Relaxed surfaces of Ca6Al7O16 (I-43d)

Miller indices refer to the conventional cell with roughly a = 12.0 Å. A slab's termination, or an adsorbate's site, needn't be the most stable one. Unless it was free, the lattice is the bulk crystal's, which may come from another functional.

A (100) slab with Al9Ca6O14 beyond the crystal's formula (72 Al, 60 Ca and 158 O atoms), relaxed in r2SCAN:
290
Lattice="11.9957 0 0 0 23.9913 0 0 0 30.0146" pbc="T T F"
Al 3.248 0.629 7.595
Al 3.301 12.654 7.594
Ca 9.005 0.074 7.8
Ca 9.06 12.006 7.76
O 9.323 2.257 7.926
O 9.363 14.254 7.931
O 8.699 9.781 8.018
O 6.351 7.878 8.328
O 6.375 19.905 8.329
O 11.615 4.21 8.406
O 11.636 16.245 8.422
O 11.098 11.233 8.458
O 10.983 23.165 8.512
O 1.767 0.589 8.601
O 6.992 0.775 8.567
O 4.218 11.425 8.561
O 1.835 12.655 8.619
O 7.031 12.735 8.563
O 4.2 23.425 8.568
Al 0.203 5.808 8.842
Al 0.238 17.848 8.837
Ca 7.458 2.882 8.943
Al 10.48 3 8.946
Ca 10.627 9.108 8.872
Ca 7.499 14.846 8.927
Al 10.51 15.016 8.946
Al 7.588 21.129 8.873
Al 7.509 9.046 8.982
Ca 10.712 20.997 8.987
Ca 1.535 3.006 9.091
Al 5.865 6.457 9.112
Ca 4.343 9.101 9.079
Ca 1.564 15.047 9.103
Al 5.918 18.491 9.137
Ca 4.379 21.094 9.078
Al 0.158 0.185 9.241
Al 0.222 12.236 9.236
Al 5.822 11.79 9.272
Al 5.809 23.784 9.277
O 1.736 5.246 9.542
O 1.773 17.278 9.535
O 4.255 6.782 9.58
O 4.31 18.797 9.638
O 11.58 1.816 9.702
O 6.79 5.176 9.72
O 6.333 10.148 9.74
O 11.629 13.854 9.712
O 6.823 17.188 9.732
O 6.344 22.149 9.747
O 11.151 6.73 9.893
O 11.184 18.74 9.924
O 9.461 3.68 10.247
O 8.437 20.258 10.237
Ca 9.044 5.977 10.338
O 8.377 8.218 10.299
O 9.485 15.684 10.254
Ca 9.063 17.976 10.331
Al 2.971 6.002 10.463
Al 2.998 18.018 10.48
Ca 2.975 12.012 10.628
Ca 2.955 23.982 10.62
O 5.268 0.384 10.891
O 0.684 11.625 10.871
O 5.286 12.379 10.887
O 0.656 23.598 10.875
O 3.746 9.8 11.226
O 3.746 21.796 11.239
O 2.178 2.205 11.258
O 10.734 9.443 11.299
O 2.198 14.214 11.267
O 7.193 14.575 11.345
O 10.757 21.411 11.338
O 7.176 2.583 11.354
O 3.673 4.808 11.571
O 2.312 7.18 11.598
O 3.689 16.812 11.584
O 2.317 19.177 11.622
Al 8.779 3.213 11.793
Al 9.155 8.776 11.777
Al 8.794 15.209 11.791
Al 9.15 20.772 11.768
Al 5.979 1.497 12.015
Ca 11.964 1.648 11.983
Ca 5.986 4.612 11.992
Ca 11.967 7.357 11.957
Ca 5.978 10.338 12.009
Al 11.949 10.5 11.978
Al 5.996 13.495 12.011
Ca 11.981 13.658 11.982
Ca 6.002 16.608 11.979
Ca 11.974 19.341 12.004
Ca 5.977 22.334 12.006
Al 11.953 22.485 12.012
Al 3.19 3.224 12.211
Al 2.746 8.784 12.199
Al 3.209 15.229 12.22
Al 2.752 20.782 12.218
O 8.298 4.806 12.441
O 9.678 7.227 12.485
O 8.302 16.791 12.452
O 9.66 19.215 12.472
O 4.78 2.58 12.69
O 1.15 9.416 12.665
O 4.799 14.578 12.689
O 1.163 21.417 12.7
O 9.746 2.206 12.824
O 8.195 9.794 12.816
O 9.757 14.202 12.827
O 8.193 21.785 12.815
O 6.665 0.451 13.236
O 11.284 11.551 13.213
O 6.675 12.446 13.233
O 11.277 23.543 13.232
Ca 8.984 11.992 13.36
Ca 8.974 23.988 13.363
Al 8.986 6.004 13.501
Al 8.986 17.997 13.504
Ca 2.982 6.009 13.607
Ca 2.995 18.006 13.623
O 2.558 3.683 13.814
O 3.397 8.344 13.797
O 2.575 15.683 13.822
O 3.405 20.337 13.814
O 5.197 5.2 14.205
O 0.786 6.783 14.227
O 5.208 17.197 14.206
O 0.793 18.782 14.248
O 0.408 1.801 14.332
O 5.552 10.206 14.348
O 0.417 13.799 14.331
O 5.55 22.2 14.359
O 10.181 5.313 14.571
O 7.788 6.671 14.581
O 10.19 17.318 14.574
O 7.791 18.671 14.582
Al 11.769 0.208 14.803
Al 6.201 11.794 14.808
Al 11.776 12.204 14.785
Al 6.195 23.79 14.813
Al 1.483 2.999 15.007
Ca 4.622 2.999 15.007
Ca 10.327 2.999 15.007
Ca 1.329 8.997 14.993
Al 4.478 8.996 14.998
Ca 7.64 8.996 15.006
Al 1.494 14.995 15.007
Ca 4.641 14.995 15.007
Ca 10.334 14.995 15.007
Ca 1.329 20.992 15.022
Al 4.478 20.993 15.016
Ca 7.64 20.993 15.009
Al 11.769 5.79 15.212
Al 6.195 6.199 15.201
Al 11.776 17.786 15.229
Al 6.201 18.195 15.206
O 10.181 0.685 15.443
O 7.791 11.318 15.432
O 10.19 12.671 15.44
O 7.788 23.318 15.433
O 0.408 4.197 15.682
O 5.55 7.789 15.656
O 0.417 16.19 15.684
O 5.552 19.783 15.666
O 5.197 0.798 15.809
O 0.793 11.207 15.766
O 5.208 12.792 15.808
O 0.786 23.206 15.788
O 2.558 2.315 16.2
O 3.405 9.653 16.2
O 2.575 14.306 16.193
O 3.397 21.646 16.218
Ca 2.995 11.983 16.392
Ca 2.982 23.98 16.408
Al 8.986 11.992 16.51
Al 8.986 23.985 16.513
Ca 8.974 6.001 16.652
Ca 8.984 17.997 16.655
O 6.665 5.547 16.778
O 11.277 6.446 16.783
O 6.675 17.543 16.782
O 11.284 18.438 16.801
O 9.746 3.792 17.191
O 8.193 8.204 17.2
O 9.757 15.787 17.187
O 8.195 20.195 17.199
O 4.78 3.418 17.324
O 1.163 8.572 17.315
O 4.799 15.411 17.326
O 1.15 20.573 17.35
O 9.66 10.774 17.543
O 9.678 22.763 17.53
O 8.298 1.192 17.573
O 8.302 13.198 17.562
Al 3.19 2.774 17.804
Al 2.752 9.207 17.796
Al 3.209 14.76 17.795
Al 2.746 21.205 17.816
Ca 5.986 1.386 18.023
Ca 11.964 4.349 18.031
Al 5.979 4.5 18
Al 11.953 7.504 18.002
Ca 5.977 7.655 18.009
Ca 11.974 10.648 18.011
Ca 6.002 13.381 18.035
Ca 11.981 16.332 18.033
Al 5.996 16.494 18.004
Al 11.949 19.49 18.037
Ca 5.978 19.651 18.005
Ca 11.967 22.632 18.058
Al 8.779 2.785 18.222
Al 9.15 9.217 18.247
Al 8.794 14.78 18.224
Al 9.155 21.213 18.237
O 3.673 1.19 18.443
O 2.317 10.812 18.393
O 3.689 13.177 18.431
O 2.312 22.809 18.416
O 7.176 3.414 18.66
O 10.757 8.579 18.676
O 7.193 15.415 18.67
O 2.198 15.775 18.747
O 10.734 20.546 18.715
O 2.178 3.793 18.757
O 3.746 8.193 18.776
O 3.746 20.19 18.789
O 5.268 5.614 19.123
O 0.656 6.391 19.139
O 5.286 17.61 19.128
O 0.684 18.364 19.143
Ca 2.955 6.007 19.395
Ca 2.975 17.977 19.386
Al 2.998 11.971 19.534
Al 2.971 23.987 19.552
Ca 9.044 0.021 19.677
Ca 9.063 12.013 19.684
O 8.377 21.771 19.716
O 9.461 2.317 19.767
O 8.437 9.731 19.777
O 9.485 14.305 19.761
O 11.184 11.249 20.091
O 11.151 23.259 20.122
O 6.79 0.822 20.294
O 11.58 4.182 20.312
O 6.344 7.84 20.268
O 6.823 12.801 20.283
O 11.629 16.135 20.303
O 6.333 19.841 20.274
O 4.31 11.192 20.376
O 4.255 23.207 20.435
O 1.736 0.752 20.473
O 1.773 12.711 20.48
Al 5.809 6.205 20.737
Al 5.822 18.199 20.743
Al 0.158 5.813 20.774
Al 0.222 17.753 20.779
Ca 1.535 2.992 20.924
Ca 4.379 8.895 20.936
Al 5.918 11.498 20.878
Ca 1.564 14.942 20.912
Ca 4.343 20.888 20.936
Al 5.865 23.532 20.903
Ca 10.712 8.992 21.028
Al 7.509 20.943 21.032
Al 10.48 2.997 21.068
Ca 7.458 3.115 21.072
Al 7.588 8.86 21.142
Al 10.51 14.973 21.069
Ca 7.499 15.143 21.087
Ca 10.627 20.881 21.143
Al 0.203 0.19 21.172
Al 0.238 12.141 21.178
O 6.992 5.223 21.448
O 1.767 5.409 21.414
O 4.2 6.564 21.447
O 1.835 17.334 21.396
O 10.983 6.824 21.502
O 7.031 17.254 21.452
O 4.218 18.564 21.454
O 11.615 1.788 21.608
O 11.636 13.744 21.592
O 11.098 18.756 21.556
O 6.375 10.084 21.686
O 6.351 22.111 21.687
O 8.699 20.208 21.997
O 9.323 3.741 22.088
O 9.363 15.736 22.083
Ca 9.005 5.924 22.215
Ca 9.06 17.983 22.254
Al 3.248 5.369 22.419
Al 3.301 17.335 22.42

A (100) slab with Al5Ca6O14 beyond the crystal's formula (68 Al, 60 Ca and 158 O atoms), relaxed in r2SCAN:
286
Lattice="11.9957 0 0 0 23.9913 0 0 0 29.7007" pbc="T T F"
Ca 3.014 6.024 7.581
Ca 2.952 17.919 7.593
O 2.695 3.77 7.755
O 3.332 8.28 7.766
O 2.589 15.634 7.798
O 3.276 20.17 7.776
O 0.419 1.842 8.207
O 5.549 22.116 8.209
O 5.021 5.272 8.343
O 5.625 10.183 8.26
O 10.329 5.211 8.422
O 1.009 6.769 8.361
O 7.699 6.827 8.427
O 4.952 17.206 8.395
O 0.971 18.652 8.378
O 7.635 18.764 8.447
O 10.238 17.201 8.468
Al 1.561 3.049 8.8
Ca 4.545 3.192 8.784
Ca 1.484 8.85 8.809
Al 4.469 8.974 8.827
Ca 1.43 20.753 8.811
Al 4.409 20.91 8.812
Al 11.852 0.423 8.937
Ca 10.454 3.134 8.912
Ca 7.574 8.894 8.937
Al 1.487 14.91 8.882
Ca 4.485 15.133 8.853
Ca 7.507 20.844 8.921
Al 6.108 23.537 8.941
Al 6.195 11.604 8.978
Al 0.058 12.603 8.956
Ca 10.235 15.162 9.046
Al 11.834 5.749 9.067
Al 6.193 6.279 9.064
Al 11.773 17.668 9.089
Al 6.133 18.225 9.097
O 7.868 11.358 9.232
O 10.207 0.718 9.28
O 7.752 23.243 9.293
O 10.373 12.801 9.361
O 5.189 0.819 9.572
O 0.496 4.163 9.641
O 0.828 11.22 9.628
O 5.237 12.852 9.61
O 0.357 16.02 9.64
O 0.776 23.144 9.578
O 5.532 7.854 9.656
O 5.477 19.811 9.669
O 2.536 2.258 10.065
Ca 9.011 6.007 10.053
O 3.481 9.739 10.098
Ca 8.959 18.05 10.119
O 3.433 21.711 10.069
Ca 3.036 11.985 10.231
O 2.524 14.251 10.167
Ca 2.983 23.982 10.171
Al 9.081 12.044 10.273
Al 8.984 23.978 10.27
O 6.708 5.602 10.673
O 11.314 6.409 10.684
O 6.672 17.58 10.714
O 11.319 18.353 10.709
O 9.804 3.745 11.051
O 8.221 8.267 11.066
O 8.183 20.233 11.068
O 4.781 3.433 11.176
O 1.232 8.58 11.195
O 4.773 15.419 11.23
O 9.751 15.815 11.15
O 1.205 20.546 11.199
O 8.304 1.176 11.38
O 9.705 10.834 11.396
O 8.353 13.218 11.384
O 9.67 22.799 11.39
Al 3.187 2.781 11.616
Al 2.828 9.217 11.649
Al 2.799 21.203 11.632
Al 3.195 14.775 11.706
Ca 5.983 1.396 11.828
Ca 11.949 4.381 11.826
Al 6.006 4.512 11.812
Al 0.012 7.497 11.83
Ca 6.07 7.633 11.84
Ca 0.03 10.609 11.831
Al 11.986 19.468 11.847
Ca 11.992 22.584 11.838
Ca 6.004 13.386 11.879
Ca 11.935 16.367 11.88
Al 5.987 16.5 11.871
Ca 6.022 19.615 11.857
Al 8.777 2.774 12.016
Al 9.238 9.235 12.043
Al 9.203 21.207 12.041
Al 8.758 14.797 12.1
O 3.685 1.196 12.275
O 2.327 10.801 12.311
O 3.715 13.192 12.338
O 2.297 22.793 12.272
O 7.179 3.397 12.491
O 10.836 8.611 12.515
O 10.798 20.573 12.514
O 2.221 3.785 12.65
O 7.157 15.393 12.571
O 3.792 8.21 12.676
O 2.206 15.778 12.712
O 3.764 20.208 12.676
O 5.339 5.546 13.061
O 0.688 6.461 13.072
O 5.302 17.542 13.1
O 0.666 18.442 13.097
Ca 3.014 5.999 13.173
Ca 2.988 18 13.221
Al 2.992 23.988 13.328
Ca 8.984 -0.002 13.429
Al 3.013 11.991 13.38
Ca 9.007 11.995 13.452
O 9.398 2.32 13.628
O 8.581 21.663 13.65
O 8.617 9.677 13.657
O 9.403 14.315 13.685
O 6.777 0.797 14.031
O 11.22 11.212 14.047
O 11.194 23.188 14.036
O 6.804 12.789 14.065
O 11.556 4.21 14.181
O 6.464 7.789 14.195
O 11.545 16.204 14.225
O 6.43 19.779 14.21
O 1.791 0.671 14.398
O 1.806 12.681 14.433
O 4.185 23.31 14.404
O 4.205 11.318 14.454
Al 0.218 5.795 14.64
Al 5.805 6.203 14.636
Al 0.199 17.793 14.676
Al 5.778 18.195 14.674
Ca 1.634 2.995 14.808
Ca 7.337 3.006 14.808
Al 10.477 2.999 14.818
Ca 4.386 8.997 14.85
Al 7.536 8.997 14.85
Ca 10.671 8.997 14.85
Ca 1.634 14.999 14.892
Ca 7.337 14.988 14.893
Al 10.477 14.994 14.883
Ca 4.352 20.992 14.85
Al 7.504 20.992 14.85
Ca 10.635 20.992 14.85
Al 0.199 0.2 15.025
Al 5.778 23.79 15.027
Al 5.805 11.791 15.064
Al 0.218 12.199 15.061
O 4.205 6.676 15.247
O 1.806 5.313 15.268
O 1.791 17.323 15.303
O 4.185 18.675 15.296
O 11.545 1.789 15.476
O 6.464 10.204 15.506
O 11.556 13.783 15.52
O 6.43 22.206 15.491
O 6.804 5.205 15.636
O 11.22 6.782 15.654
O 6.777 17.196 15.67
O 11.194 18.797 15.664
O 9.403 3.678 16.016
O 8.617 8.316 16.043
O 9.398 15.673 16.073
O 8.581 20.322 16.051
Ca 9.007 5.999 16.249
Al 3.013 6.003 16.321
Ca 8.984 17.996 16.271
Al 2.992 17.997 16.373
Ca 3.014 11.994 16.528
Ca 2.988 23.985 16.48
O 5.302 0.452 16.6
O 0.688 11.533 16.629
O 5.339 12.448 16.64
O 0.666 23.543 16.604
O 2.206 2.215 16.988
O 3.792 9.783 17.024
O 3.764 21.777 17.025
O 7.157 2.6 17.129
O 2.221 14.208 17.051
O 10.836 9.383 17.185
O 7.179 14.597 17.21
O 10.798 21.411 17.187
O 3.715 4.802 17.363
O 2.327 7.192 17.389
O 3.685 16.797 17.426
O 2.297 19.192 17.429
Al 8.758 3.196 17.601
Al 9.238 8.758 17.657
Al 8.777 15.22 17.685
Al 9.203 20.778 17.66
Al 5.987 1.494 17.83
Ca 11.935 1.627 17.82
Ca 6.004 4.607 17.822
Ca 6.022 22.37 17.843
Ca 0.03 7.384 17.87
Ca 6.07 10.361 17.861
Al 0.012 10.496 17.871
Al 6.006 13.482 17.889
Ca 11.949 13.612 17.875
Ca 5.983 16.598 17.873
Ca 11.992 19.401 17.862
Al 11.986 22.517 17.854
Al 3.195 3.219 17.995
Al 2.828 8.777 18.052
Al 3.187 15.212 18.085
Al 2.799 20.782 18.069
O 8.353 4.776 18.317
O 9.705 7.159 18.305
O 8.304 16.818 18.32
O 9.67 19.186 18.311
O 4.773 2.574 18.471
O 1.232 9.414 18.506
O 4.781 14.56 18.525
O 1.205 21.438 18.502
O 9.751 2.179 18.551
O 8.221 9.727 18.635
O 9.804 14.248 18.649
O 8.183 21.752 18.632
O 6.672 0.414 18.987
O 11.314 11.584 19.017
O 6.708 12.392 19.028
O 11.319 23.632 18.992
Al 9.081 5.949 19.428
Al 8.984 18.007 19.431
O 2.524 3.743 19.534
Ca 3.036 6.009 19.47
Ca 2.983 18.003 19.529
O 3.481 8.254 19.602
Ca 9.011 11.986 19.648
O 2.536 15.736 19.636
O 3.433 20.274 19.632
Ca 8.959 23.935 19.582
O 5.532 10.14 20.044
O 5.477 22.174 20.032
O 0.357 1.973 20.06
O 5.237 5.141 20.09
O 0.828 6.774 20.073
O 0.496 13.83 20.059
O 5.189 17.175 20.129
O 0.776 18.841 20.123
O 10.373 5.192 20.34
O 10.207 17.276 20.42
O 7.752 18.742 20.408
O 7.868 6.635 20.468
Al 11.773 0.326 20.612
Al 6.193 11.715 20.636
Al 11.834 12.245 20.634
Al 6.133 23.76 20.603
Ca 10.235 2.831 20.655
Al 0.058 5.391 20.744
Al 6.195 6.39 20.723
Ca 4.485 2.861 20.848
Al 1.487 3.083 20.819
Ca 7.574 9.099 20.764
Ca 10.454 14.86 20.789
Al 11.852 17.571 20.763
Al 6.108 18.448 20.759
Ca 7.507 21.141 20.78
Al 4.469 9.019 20.873
Ca 1.484 9.144 20.891
Ca 4.545 14.801 20.917
Al 1.561 14.944 20.901
Al 4.409 21.075 20.889
Ca 1.43 21.232 20.89
O 10.238 0.793 21.232
O 4.952 0.787 21.306
O 1.009 11.224 21.34
O 7.699 11.166 21.274
O 10.329 12.782 21.279
O 7.635 23.22 21.254
O 0.971 23.333 21.323
O 5.625 7.811 21.441
O 5.021 12.722 21.358
O 0.419 16.152 21.493
O 5.549 19.869 21.492
O 2.589 2.36 21.903
O 3.332 9.713 21.935
O 2.695 14.223 21.946
O 3.276 21.814 21.925
Ca 2.952 0.075 22.108
Ca 3.014 11.969 22.12

A (100) slab (56 Al, 48 Ca and 128 O atoms), relaxed in r2SCAN:
232
Lattice="11.9957 0 0 0 23.9913 0 0 0 29.7007" pbc="T T F"
Ca 5.998 2.999 7.648
O 8.244 2.668 7.825
O 3.752 3.33 7.825
O 10.155 0.316 8.265
O 5.255 0.922 8.346
O 6.74 5.076 8.346
O 1.841 5.682 8.265
O 5.281 7.861 8.54
O 6.714 22.128 8.54
Ca 3.188 1.449 8.803
Al 8.956 1.486 8.833
Al 3.04 4.511 8.833
Ca 8.808 4.548 8.803
Al 0.411 6.261 8.971
Ca 3.144 7.669 8.986
Ca 8.851 22.32 8.986
Al 11.585 23.728 8.971
Al 5.77 6.282 9.087
Al 6.225 23.707 9.087
O 0.646 7.915 9.308
O 11.349 22.074 9.308
O 7.825 0.39 9.614
O 0.811 0.758 9.578
O 11.185 5.24 9.578
O 4.17 5.608 9.614
O 9.749 2.454 10.115
O 2.247 3.544 10.115
Ca 0 2.999 10.157
Ca 6.005 9.065 10.327
Al 11.892 9.23 10.274
Al 0.104 20.759 10.274
Ca 5.991 20.924 10.327
O 6.405 6.685 10.74
O 5.591 23.304 10.74
O 5.684 11.256 10.765
O 6.312 18.733 10.765
O 3.436 1.245 11.167
O 8.559 4.753 11.167
O 3.793 8.165 11.15
O 3.363 13.122 11.209
O 8.633 16.867 11.209
O 8.203 21.824 11.15
O 7.986 9.678 11.321
O 4.01 20.311 11.321
O 10.779 8.332 11.387
O 1.217 21.657 11.387
O 1.194 9.593 11.463
O 10.801 20.396 11.463
Al 2.771 2.819 11.632
Al 9.225 3.179 11.632
Ca 4.402 6.023 11.838
Ca 10.602 6.019 11.824
Ca 7.571 11.777 11.768
Al 4.52 11.932 11.804
Al 7.476 18.057 11.804
Ca 4.425 18.212 11.768
Ca 1.394 23.97 11.824
Ca 7.594 23.966 11.838
Al 4.489 0.023 11.856
Al 7.507 5.975 11.856
Ca 1.318 11.874 11.873
Ca 10.678 18.115 11.873
Al 2.848 14.549 11.954
Al 9.147 15.44 11.954
Al 9.191 8.755 12.068
Al 2.784 9.177 12.092
Al 9.212 20.812 12.092
Al 2.804 21.234 12.068
O 1.188 2.294 12.273
O 10.808 3.703 12.273
O 1.228 14.227 12.375
O 10.768 15.762 12.375
O 3.399 10.777 12.548
O 8.596 19.212 12.548
O 8.639 7.109 12.556
O 8.201 14.201 12.614
O 3.795 15.789 12.614
O 3.356 22.88 12.556
O 8.218 2.231 12.681
O 3.777 3.767 12.681
O 5.523 0.71 13.1
O 6.473 5.288 13.1
O 5.465 12.715 13.105
O 6.53 17.274 13.105
Ca 5.998 2.999 13.21
Ca 5.998 14.995 13.216
Al 0 2.999 13.328
Al 0 14.995 13.331
Ca 11.979 8.972 13.421
Ca 0.017 21.018 13.421
O 2.301 8.556 13.686
O 9.688 9.37 13.683
O 2.307 20.619 13.683
O 9.695 21.433 13.686
O 11.22 6.758 14.032
O 0.776 23.231 14.032
O 0.783 11.202 14.054
O 11.213 18.787 14.054
O 4.201 6.401 14.189
O 7.791 11.559 14.182
O 4.205 18.43 14.182
O 7.795 23.588 14.189
O 11.303 1.816 14.404
O 0.692 4.182 14.404
O 11.294 13.807 14.422
O 0.702 16.182 14.422
Al 6.192 12.213 14.636
Al 5.804 17.776 14.636
Al 6.207 0.229 14.659
Al 5.789 5.769 14.659
Ca 8.997 1.642 14.85
Ca 2.999 4.356 14.85
Ca 8.997 7.339 14.85
Al 2.999 7.48 14.85
Al 8.997 10.464 14.85
Ca 2.999 10.629 14.85
Ca 8.997 13.535 14.85
Ca 2.999 16.454 14.85
Ca 8.997 19.36 14.85
Al 2.999 19.525 14.85
Al 8.997 22.509 14.85
Ca 2.999 22.65 14.85
Al 11.787 0.229 15.042
Al 0.209 5.769 15.042
Al 11.802 12.213 15.065
Al 0.194 17.776 15.065
O 6.69 1.816 15.297
O 5.305 4.182 15.297
O 6.7 13.807 15.279
O 5.296 16.182 15.279
O 1.797 6.401 15.511
O 10.203 11.559 15.519
O 1.793 18.43 15.519
O 10.199 23.588 15.511
O 5.215 11.202 15.647
O 6.781 18.787 15.647
O 6.774 6.758 15.668
O 5.222 23.231 15.668
O 3.697 8.556 16.015
O 8.305 9.37 16.018
O 3.691 20.619 16.018
O 8.299 21.433 16.015
Ca 6.014 8.972 16.28
Ca 5.981 21.018 16.28
Al 5.998 2.999 16.372
Al 5.998 14.995 16.37
Ca 0 2.999 16.49
Ca 0 14.995 16.485
O 0.475 0.71 16.601
O 11.521 5.288 16.601
O 0.533 12.715 16.596
O 11.463 17.274 16.596
O 9.775 2.231 17.02
O 2.22 3.767 17.02
O 9.354 7.109 17.145
O 9.792 14.201 17.087
O 2.203 15.789 17.087
O 2.641 22.88 17.145
O 2.598 10.777 17.153
O 9.397 19.212 17.153
O 4.77 14.227 17.326
O 7.225 15.762 17.326
O 4.81 2.294 17.428
O 7.186 3.703 17.428
Al 8.802 8.755 17.633
Al 3.214 9.177 17.608
Al 8.782 20.812 17.608
Al 3.193 21.234 17.633
Al 3.15 14.549 17.747
Al 8.846 15.44 17.747
Al 1.509 0.023 17.844
Al 10.486 5.975 17.844
Ca 4.68 11.874 17.828
Ca 7.316 18.115 17.828
Ca 1.596 6.023 17.863
Ca 7.392 6.019 17.877
Ca 10.423 11.777 17.933
Al 1.478 11.932 17.897
Al 10.518 18.057 17.897
Ca 1.573 18.212 17.933
Ca 4.604 23.97 17.877
Ca 10.4 23.966 17.863
Al 3.227 2.819 18.068
Al 8.768 3.179 18.068
O 4.803 9.593 18.238
O 7.192 20.396 18.238
O 7.214 8.332 18.314
O 4.781 21.657 18.314
O 10.008 9.678 18.38
O 1.988 20.311 18.38
O 2.562 1.245 18.533
O 9.434 4.753 18.533
O 2.635 13.122 18.492
O 9.361 16.867 18.492
O 2.205 8.165 18.55
O 9.791 21.824 18.55
O 0.314 11.256 18.935
O 11.682 18.733 18.935
O 11.588 6.685 18.961
O 0.407 23.304 18.961
Ca 11.989 9.065 19.373
Al 6.102 9.23 19.427
Al 5.894 20.759 19.427
Ca 0.007 20.924 19.373
Ca 5.998 2.999 19.544
O 8.245 2.454 19.585
O 3.751 3.544 19.585
O 10.168 0.39 20.087
O 5.187 0.758 20.123
O 6.809 5.24 20.123
O 1.828 5.608 20.087
O 5.351 7.915 20.392
O 6.644 22.074 20.392
Al 0.227 6.282 20.613
Al 11.768 23.707 20.613
Al 5.587 6.261 20.729
Ca 2.853 7.669 20.715
Ca 9.142 22.32 20.715
Al 6.408 23.728 20.729
Ca 2.81 1.449 20.898
Al 9.037 1.486 20.868
Al 2.958 4.511 20.868
Ca 9.185 4.548 20.898
O 0.717 7.861 21.161
O 11.279 22.128 21.161
O 7.839 0.316 21.436
O 0.742 0.922 21.355
O 11.253 5.076 21.355
O 4.157 5.682 21.436
O 9.749 2.668 21.876
O 2.246 3.33 21.876
Ca 0 2.999 22.053

A (100) slab with AlCa4O2 beyond the crystal's formula (29 Al, 28 Ca and 66 O atoms), relaxed in r2SCAN:
123
Lattice="11.9957 0 0 0 11.9957 0 0 0 30.0146" pbc="T T F"
Ca 2.799 10.364 7.624
O 3.698 8.701 8.662
Ca 5.877 9.035 8.824
Al 5.705 3.659 9.127
Ca 11.928 2.991 9.289
O 0.308 0.732 9.429
O 11.631 5.238 9.426
O 2.521 10.811 9.802
O 9.907 2.174 10.006
O 9.316 7.165 9.978
O 4.764 2.457 10.096
O 7.179 3.614 10.135
O 1.948 3.732 10.094
Al 8.784 8.843 10.182
Al 3.187 9.211 10.264
Ca 10.368 0.036 10.362
Ca 1.515 5.874 10.408
Al 1.441 0.031 10.492
Al 10.491 5.971 10.469
Ca 4.606 0.097 10.568
Ca 7.46 5.973 10.646
O 7.065 8.303 10.742
Al 3.152 2.781 10.797
Al 8.783 3.182 10.77
O 4.746 9.765 10.966
O 2.631 1.124 11.234
O 9.397 4.789 11.245
O 2.208 8.202 11.279
O 9.763 9.663 11.4
O 11.513 6.659 11.758
Ca 11.956 8.957 11.826
O 0.508 11.247 11.77
Al 5.984 9.002 11.931
Ca 6.002 2.982 12.142
O 8.284 2.596 12.399
O 3.684 3.339 12.422
O 5.228 0.774 12.724
O 10.201 0.403 12.815
O 6.816 5.196 12.766
O 1.806 5.564 12.854
O 5.332 7.786 13.023
O 6.683 10.158 13.048
Al 0.205 6.194 13.3
Al 11.791 11.766 13.287
Ca 2.979 7.624 13.425
Ca 2.985 1.323 13.524
Al 9.015 1.474 13.504
Al 2.989 4.482 13.53
Ca 9.039 4.622 13.512
Ca 9.023 10.327 13.457
Al 5.791 6.212 13.704
Al 6.228 11.749 13.693
O 0.688 7.785 13.938
O 11.305 10.203 13.981
O 7.807 0.398 14.177
O 4.21 5.559 14.174
O 0.772 0.795 14.3
O 11.243 5.189 14.348
O 9.715 2.531 14.718
O 2.307 3.449 14.767
Ca 0.013 2.981 14.904
Al 0.006 8.982 15.004
Ca 6.004 8.981 15.105
O 6.458 6.692 15.272
O 5.542 11.281 15.262
O 3.805 8.207 15.678
O 8.199 9.731 15.69
O 3.422 1.175 15.831
O 8.582 4.773 15.834
O 1.228 9.666 16.033
O 10.806 8.287 16.064
Al 2.776 2.751 16.326
Al 9.234 3.189 16.293
Ca 4.348 5.998 16.487
Al 7.507 5.992 16.486
Ca 1.352 11.948 16.547
Ca 7.646 11.94 16.493
Al 4.499 11.961 16.497
Ca 10.646 5.997 16.587
Al 9.218 8.77 16.719
Al 2.795 9.179 16.71
O 1.185 2.288 16.964
O 10.809 3.638 16.98
O 8.222 2.162 17.234
O 8.593 7.168 17.168
O 3.432 10.768 17.18
O 3.8 3.748 17.294
O 5.623 0.688 17.605
O 6.367 5.288 17.592
Ca 6.008 2.974 17.866
Al 0.028 2.992 18.077
O 2.287 8.463 18.229
Ca 11.988 9.014 18.181
O 9.695 9.456 18.258
O 0.698 11.21 18.608
O 11.232 6.771 18.729
O 4.155 6.346 18.777
O 7.819 11.575 18.761
O 0.794 4.231 19.04
Al 6.211 0.191 19.234
Al 5.81 5.822 19.216
O 11.328 1.913 19.268
Ca 9.001 1.517 19.357
Ca 3.124 4.371 19.446
Al 3.06 7.536 19.515
Al 9 10.482 19.541
Ca 8.904 7.461 19.608
Ca 3.064 10.604 19.64
Al 0.244 5.79 19.743
Al 11.871 0.193 19.826
O 6.641 1.795 19.869
O 5.483 4.211 19.918
O 6.761 7.026 19.921
O 5.201 11.063 19.997
O 10.193 11.657 20.031
O 1.844 6.456 20.205
O 3.757 8.671 20.578
O 8.263 9.343 20.583
Ca 6.018 9.043 20.719
Al 6.686 3.267 20.881
Ca 0.064 3.1 21.185
O 11.729 5.281 21.345
Ca 1.394 6.182 22.383
